Relaxed structures: PdIn on ZnS(110)

The contact is strained to fit the semiconductor's face, in one or more orientations, and the learned potential PET-MAD chose the terminations. DFT then relaxed each cell, with the semiconductor's middle held.

A periodic cell with two interfaces (In24Pd22S39Zn34), relaxed in r2SCAN:
119
Lattice="3.8099 5.388 0 -7.6198 5.388 0 -1.1431 -1.7255 37.701" pbc="T T T"
Zn -1.905 2.694 0
Zn 1.905 2.694 0
S -3.81 4.041 0
S 0 4.041 0
Zn -1.905 8.082 0
S -3.81 9.429 0
Zn 0 0 1.905
S -1.905 1.347 1.905
Zn -3.81 5.388 1.905
Zn 0 5.388 1.905
S -5.715 6.735 1.905
S -1.905 6.735 1.905
Zn -1.905 2.694 3.81
Zn 1.905 2.694 3.81
S -3.81 4.041 3.81
S 0 4.041 3.81
Zn -1.905 8.082 3.81
S -3.81 9.429 3.81
Zn 0.002 -0.009 5.722
S -1.897 1.345 5.716
Zn -3.804 5.383 5.714
Zn -0.008 5.398 5.71
S -5.717 6.731 5.711
S -1.911 6.74 5.722
Zn -1.89 2.71 7.608
Zn 1.889 2.732 7.58
S -3.818 4.005 7.59
S 0.001 4.074 7.637
S -3.803 9.402 7.626
Zn -1.906 8.006 7.703
Zn -3.691 5.388 9.434
S -5.698 6.655 9.412
Zn -0.026 -0.045 9.508
S -1.876 1.37 9.519
Zn -0.071 5.534 9.474
S -1.936 6.822 9.659
Zn -1.744 2.739 11.413
S -3.69 3.996 11.392
S 0.028 4.235 11.483
In -5.744 7.612 11.72
S -3.952 9.835 11.692
In -1.523 0.56 13.337
In -5.084 2.839 13.311
In -3.307 5.606 13.339
Pd -0.013 2.777 13.516
Pd -6.165 5.486 13.506
Pd -0.431 5.674 13.459
Pd -3.96 8.22 13.554
In -1.486 4.122 15.473
Pd -4.343 4.272 15.619
Pd 1.391 4.353 15.581
In -5.466 7.07 15.559
In -3.478 1.585 15.68
Pd -2.494 6.853 15.67
Pd -0.633 1.452 15.849
In -7.225 4.258 15.763
Pd -2.555 3.002 17.799
Pd -0.758 5.599 17.831
In -5.418 2.929 17.936
In 0.302 2.978 17.946
In -3.538 5.635 17.934
Pd -6.316 5.68 17.929
In -1.667 0.188 17.976
Pd -4.527 8.292 17.98
Pd -0.764 1.593 20.148
In -3.582 1.556 20.155
In -7.286 4.331 20.239
Pd -4.484 4.283 20.246
In -1.601 4.316 20.193
Pd -2.63 7.003 20.247
Pd 1.312 4.295 20.281
In -5.467 6.93 20.267
Pd -2.643 2.947 22.311
In 0.311 2.755 22.39
Pd -4.47 8.377 22.386
Pd -0.449 5.498 22.478
In -3.549 5.733 22.505
In -1.524 0.342 22.599
In -5.428 2.795 22.614
Pd -6.403 5.486 22.734
Pd 1.352 4.081 24.451
In -1.548 4.045 24.559
Pd -4.316 4.313 24.564
In -6.561 5.949 25.418
In -3.162 0.729 25.931
In -3.161 6.322 25.922
S -5.069 8.048 26.072
S -4.943 2.525 26.179
S -1.106 2.218 26.291
S -6.851 5.043 28.033
Zn -1.18 3.598 28.216
Zn -4.968 3.69 28.218
Zn 2.663 3.693 28.151
S -3.045 5.034 28.238
S 0.704 4.979 28.27
Zn -6.846 6.345 29.986
S -4.953 7.719 30.05
Zn -3.077 0.974 30.126
S -4.959 2.336 30.102
S -1.154 2.279 30.111
Zn -3.048 6.379 30.12
S -6.861 5.031 31.948
Zn -4.964 3.683 32.002
Zn -1.144 3.657 31.991
S -3.046 5.01 32.001
S 0.758 4.997 32.007
Zn -4.946 9.049 31.974
Zn -3.048 0.968 33.891
S -4.953 2.315 33.891
S -1.143 2.315 33.891
Zn -6.858 6.356 33.891
Zn -3.048 6.356 33.891
S -4.953 7.703 33.891
Zn -4.953 3.662 35.796
Zn -1.143 3.662 35.796
S -6.858 5.009 35.796
S -3.048 5.009 35.796
S 0.762 5.009 35.796
Zn -4.953 9.05 35.796

A periodic cell with two interfaces (In31Pd24S39Zn36), relaxed in r2SCAN:
130
Lattice="3.8099 5.388 0 -7.6198 5.388 0 0.2903 0.6166 41.2549" pbc="T T T"
Zn -1.905 2.694 0
Zn 1.905 2.694 0
S -3.81 4.041 0
S 0 4.041 0
Zn -1.905 8.082 0
S -3.81 9.429 0
Zn -3.81 5.388 1.905
Zn 0 5.388 1.905
S -5.715 6.735 1.905
S -1.905 6.735 1.905
S 1.905 6.735 1.905
Zn -3.81 10.776 1.905
Zn -1.905 2.694 3.81
S -3.81 4.041 3.81
S 0 4.041 3.81
Zn -5.715 8.082 3.81
Zn -1.905 8.082 3.81
S -3.81 9.429 3.81
Zn -3.802 5.38 5.725
Zn 0.002 5.389 5.719
S -5.717 6.718 5.696
S -1.902 6.736 5.721
S 1.907 6.744 5.734
Zn -3.819 10.772 5.713
Zn -1.895 2.709 7.641
S -3.799 4.04 7.644
S 0.005 4.058 7.644
Zn -5.729 8.083 7.574
Zn -1.899 8.08 7.632
S -3.822 9.405 7.606
S -5.732 6.629 9.398
Zn -3.875 10.703 9.532
Zn -3.749 5.372 9.567
Zn -0.001 5.412 9.554
S -1.895 6.771 9.552
S 1.917 6.755 9.56
S -3.811 4.104 11.54
S 0.024 4.196 11.532
Zn -1.914 8.072 11.508
S -3.814 9.461 11.492
In -5.712 7.79 11.641
In -1.869 2.41 11.97
In 0.454 5.45 13.902
In -1.978 7.285 13.968
In -3.737 4.65 14.139
In -6.257 6.566 14.073
In -4.432 9.739 14.293
Pd -1.267 1.75 14.42
Pd 0.996 3.36 15.691
Pd -1.55 5.085 15.71
Pd 0.189 7.787 15.732
Pd -2.153 9.575 15.67
Pd -4.073 6.95 15.783
In -1.256 2.72 17.155
In 0.745 5.571 17.34
In -6.349 6.419 17.321
In -3.783 4.631 17.408
In -1.879 7.339 17.398
In -4.418 9.187 17.41
Pd 0.938 3.254 18.94
Pd -1.515 5.021 18.87
Pd -4.095 6.89 19.035
Pd 2.936 6.039 19.069
Pd 0.381 7.778 19.062
Pd -2.2 9.583 19.051
In -1.211 2.892 20.699
In -3.739 4.654 20.696
In 0.656 5.488 20.658
In -6.287 6.465 20.715
In -1.865 7.284 20.67
In -4.454 9.117 20.696
Pd 2.901 5.983 22.336
Pd 0.352 7.755 22.29
Pd -2.224 9.555 22.332
Pd 0.984 3.314 22.436
Pd -4.052 6.894 22.38
Pd -1.529 5.112 22.487
In -3.792 4.605 23.959
In 0.717 5.573 24.015
In -6.309 6.434 23.974
In -1.259 2.816 24.051
In -1.878 7.376 24.078
In -4.388 9.122 24.124
Pd 0.944 3.295 25.646
Pd -1.533 5.098 25.687
Pd 2.973 5.951 25.688
Pd -4.102 6.829 25.653
Pd 0.285 7.808 25.694
Pd -2.13 9.695 25.726
In -1.287 2.708 27.343
In -3.696 4.695 27.295
In 0.68 5.529 27.253
In -1.959 7.405 27.415
In -6.358 6.424 27.483
In -5.401 8.404 29.391
S -3.487 10.136 29.679
Zn -1.573 3.365 29.845
S 0.335 4.809 29.765
Zn -1.718 8.579 29.781
S -3.59 4.568 29.87
Zn 0.281 0.557 31.669
S -1.555 2.008 31.729
Zn -3.54 5.985 31.739
Zn 0.339 6.088 31.715
S -1.64 7.322 31.743
S -5.433 7.328 31.766
Zn -1.587 3.334 33.64
Zn 2.19 3.327 33.639
S -3.522 4.636 33.64
S 0.306 4.697 33.611
Zn -1.624 8.684 33.631
S -3.519 10.043 33.621
Zn 0.293 0.613 35.528
S -1.605 1.972 35.538
Zn -3.523 6 35.533
Zn 0.298 6.013 35.537
S -1.617 7.347 35.544
S -5.425 7.354 35.538
Zn -1.615 3.311 37.445
Zn 2.195 3.311 37.445
S -3.52 4.658 37.445
S 0.29 4.658 37.445
Zn -1.615 8.699 37.445
S -3.52 10.046 37.445
Zn 0.29 0.617 39.35
S -1.615 1.964 39.35
Zn -3.52 6.005 39.35
Zn 0.29 6.005 39.35
S -5.424 7.352 39.35
S -1.615 7.352 39.35

A periodic cell with two interfaces (In19Pd17S26Zn22), relaxed in r2SCAN:
84
Lattice="0 5.388 0 -7.6198 0 0 3.4866 -0.6419 39.7166" pbc="T T T"
Zn -5.715 2.694 0
Zn -1.905 2.694 0
S -3.81 4.041 0
S 0 4.041 0
Zn -3.81 0 1.905
Zn 0 0 1.905
S -5.715 1.347 1.905
S -1.905 1.347 1.905
Zn -5.715 2.694 3.81
Zn -1.905 2.694 3.81
S -3.81 4.041 3.81
S 0 4.041 3.81
Zn -3.8 -0.001 5.718
Zn -0.002 -0.004 5.719
S -5.711 1.335 5.699
S -1.901 1.346 5.718
Zn -5.701 2.694 7.595
Zn -1.905 2.673 7.649
S -3.798 4.027 7.612
S 0.004 4.014 7.607
Zn -3.764 -0.052 9.539
Zn -0.008 -0.036 9.502
S -5.693 1.301 9.456
S -1.892 1.334 9.549
S -3.742 4.022 11.485
S -0.015 4.247 11.542
In -5.85 2.494 11.74
In -1.771 2.242 12.073
Pd 0.232 0.693 13.238
Pd -2.403 5.094 13.304
In -4.823 0.514 13.576
Pd -1.526 2.318 14.767
In -3.802 3.504 15.244
In 1.014 2.192 15.499
In -1.074 5 15.652
Pd -6.06 4.833 15.883
Pd -3.559 0.789 15.96
In -2.159 2.307 17.723
Pd -4.89 2.775 17.708
Pd 0.31 1.144 17.966
In -4.778 0.09 18.301
In 0.313 3.856 18.369
Pd -2.121 4.969 18.38
Pd -3.353 1.554 20.112
In -5.814 2.441 20.502
In -0.806 0.785 20.578
In -3.297 4.21 20.853
Pd 1.772 -0.268 21.007
Pd -0.682 3.506 21.011
Pd 0.509 1.59 22.906
In -4.451 1.069 22.999
Pd -1.895 -0.052 23.116
In -1.961 2.654 23.252
Pd -4.389 3.766 23.509
In 0.661 4.246 23.473
Pd 1.877 0.539 25.329
In -0.664 0.943 25.49
Pd -3.214 1.714 25.511
Pd -0.999 3.689 25.642
In -3.621 4.465 25.99
In 1.632 1.779 27.652
In -2.263 1.914 27.991
S -0.29 3.496 28.159
S -4.186 3.513 28.404
S 1.572 0.749 30.147
Zn -0.27 4.71 30.136
S -2.208 0.668 30.224
Zn -4.177 4.796 30.315
Zn -2.209 2.075 32.098
Zn 1.571 2.058 32.071
S -4.132 3.389 32.142
S -0.316 3.415 32.081
S -2.222 0.709 33.998
S 1.58 0.714 33.991
Zn -0.317 4.748 33.999
Zn -4.134 4.761 34.022
Zn -2.228 2.052 35.907
Zn 1.582 2.052 35.907
S -4.133 3.399 35.907
S -0.323 3.399 35.907
S -2.228 0.705 37.812
S 1.582 0.705 37.812
Zn -4.133 4.746 37.812
Zn -0.323 4.746 37.812

A periodic cell with two interfaces (In40Pd32S56Zn53), relaxed in r2SCAN:
181
Lattice="3.8099 5.388 0 -11.4297 5.388 0 -0.8632 -1.2787 43.0757" pbc="T T T"
Zn -5.715 2.694 0
Zn -1.905 2.694 0
Zn 1.905 2.694 0
S -7.62 4.041 0
S -3.81 4.041 0
S 0 4.041 0
Zn -5.715 8.082 0
S -7.62 9.429 0
Zn 0 0 1.905
S -1.905 1.347 1.905
Zn -7.62 5.388 1.905
Zn -3.81 5.388 1.905
Zn 0 5.388 1.905
S -9.525 6.735 1.905
S -5.715 6.735 1.905
S -1.905 6.735 1.905
Zn -5.715 2.694 3.81
Zn -1.905 2.694 3.81
Zn 1.905 2.694 3.81
S -7.62 4.041 3.81
S -3.81 4.041 3.81
S 0 4.041 3.81
Zn -5.715 8.082 3.81
S -7.62 9.429 3.81
Zn 0 0.001 5.709
S -1.911 1.341 5.719
Zn -7.613 5.392 5.713
Zn -3.807 5.383 5.716
Zn -0.007 5.381 5.717
S -9.523 6.736 5.719
S -5.707 6.741 5.724
S -1.906 6.739 5.73
Zn -5.718 2.692 7.643
Zn -1.915 2.671 7.633
Zn 1.907 2.694 7.625
S -3.809 4.036 7.63
S -0.013 4.024 7.621
S -7.606 4.064 7.638
Zn -5.697 8.097 7.623
S -7.614 9.427 7.613
S -1.926 1.298 9.532
Zn -11.418 5.387 9.513
Zn -7.589 5.433 9.532
Zn -3.808 5.388 9.527
Zn -0.035 5.357 9.531
S -9.52 6.745 9.542
S -5.678 6.774 9.549
S -1.914 6.737 9.563
Zn 1.897 2.734 11.437
S -3.811 3.999 11.414
S -0.068 3.977 11.419
Zn -5.626 8.17 11.427
S -7.596 9.411 11.399
Zn -5.733 2.649 11.508
Zn -1.949 2.61 11.454
S -7.548 4.133 11.469
S -1.975 1.148 13.319
Zn -11.394 5.279 13.345
Zn -7.567 5.528 13.34
S -9.559 6.777 13.343
Zn -0.147 5.231 13.366
S -5.625 6.932 13.399
S -1.871 6.824 13.505
In -3.812 5.099 13.768
In -4.758 3.107 15.676
In -0.542 4.008 15.748
In -7.515 9.689 15.784
In -2.181 1.19 15.883
In -7.234 4.937 15.856
In -9.558 7.244 15.91
In -5.152 7.718 15.918
Pd 1.689 4.252 17.418
Pd -6.786 2.747 17.534
Pd -2.584 3.371 17.5
Pd -4.98 5.43 17.518
Pd -0.619 6.322 17.455
Pd -7.343 7.326 17.478
Pd -0.176 1.447 17.638
Pd -9.332 4.888 17.624
In -2.775 5.78 19.043
In -0.427 3.832 19.125
In -7.097 5.082 19.203
In -5.208 7.85 19.173
In -7.622 9.793 19.213
In -2.385 1.072 19.273
In -4.69 3.143 19.265
In -9.455 7.195 19.267
Pd -0.217 1.446 20.835
Pd -6.863 2.668 20.812
Pd -4.903 5.525 20.825
Pd -2.542 3.513 20.908
Pd 1.672 4.113 20.922
Pd -9.226 4.829 20.935
Pd -0.734 6.07 20.941
Pd -7.3 7.426 20.894
In -4.737 3.129 22.544
In -7.593 9.828 22.548
In -2.357 1.107 22.563
In -0.427 3.767 22.636
In -7.035 5.135 22.586
In -9.511 7.159 22.603
In -5.163 7.828 22.583
In -2.849 5.805 22.656
Pd -9.247 4.777 24.172
Pd -0.291 1.388 24.315
Pd -6.837 2.805 24.329
Pd -2.593 3.393 24.272
Pd 1.743 4.198 24.329
Pd -0.649 6.211 24.293
Pd -7.339 7.524 24.27
Pd -4.937 5.495 24.391
In -0.435 3.816 25.909
In -9.518 7.06 25.866
In -5.179 7.873 25.927
In -4.699 3.186 25.96
In -11.335 4.513 26.014
In -7.205 5.17 26.006
In -2.661 5.92 26.118
In -2.42 1.052 26.156
Pd 1.764 3.785 27.544
Pd -4.98 5.57 27.545
Pd -7.346 7.508 27.538
Pd -2.538 3.529 27.598
Pd -0.172 1.63 27.717
Pd -6.871 3.004 27.665
Pd -9.367 4.885 28.008
Pd -2.654 0.805 28.882
In -4.614 2.679 29.094
In -5.215 7.875 29.21
In -0.431 4.058 29.342
In -2.881 5.719 29.306
In -11.756 4.772 29.446
In -6.968 5.144 29.482
In -9.464 7.147 29.471
In -2.618 1.335 31.411
S -8.299 8.394 31.423
S -0.607 2.849 31.602
S -4.709 2.85 31.725
Zn -6.675 6.669 31.706
S -4.714 8.001 31.731
Zn -2.737 6.784 31.756
S -10.392 5.52 33.392
Zn -0.816 4.088 33.524
S -2.726 0.07 33.599
Zn -8.625 4.13 33.587
Zn -4.693 4.193 33.629
S -6.659 5.413 33.629
S -2.731 5.428 33.612
Zn -8.394 9.535 33.563
Zn -10.388 6.724 35.342
S -0.83 2.764 35.445
S -8.505 8.142 35.426
Zn -2.744 1.462 35.483
S -8.498 2.737 35.464
S -4.671 2.772 35.476
Zn -6.608 6.811 35.492
Zn -2.764 6.816 35.487
S -10.394 5.466 37.341
Zn -8.476 9.488 37.338
S -2.76 0.074 37.36
Zn -8.506 4.107 37.356
Zn -4.675 4.122 37.375
Zn -0.847 4.103 37.35
S -6.59 5.446 37.379
S -2.759 5.45 37.374
Zn -2.768 1.415 39.266
S -8.483 2.762 39.266
S -4.673 2.762 39.266
S -0.863 2.762 39.266
Zn -10.388 6.803 39.266
Zn -6.578 6.803 39.266
Zn -2.768 6.803 39.266
S -8.483 8.15 39.266
S -2.768 0.068 41.171
Zn -8.483 4.109 41.171
Zn -4.673 4.109 41.171
Zn -0.863 4.109 41.171
S -10.388 5.456 41.171
S -6.578 5.456 41.171
S -2.768 5.456 41.171
Zn -8.483 9.497 41.171
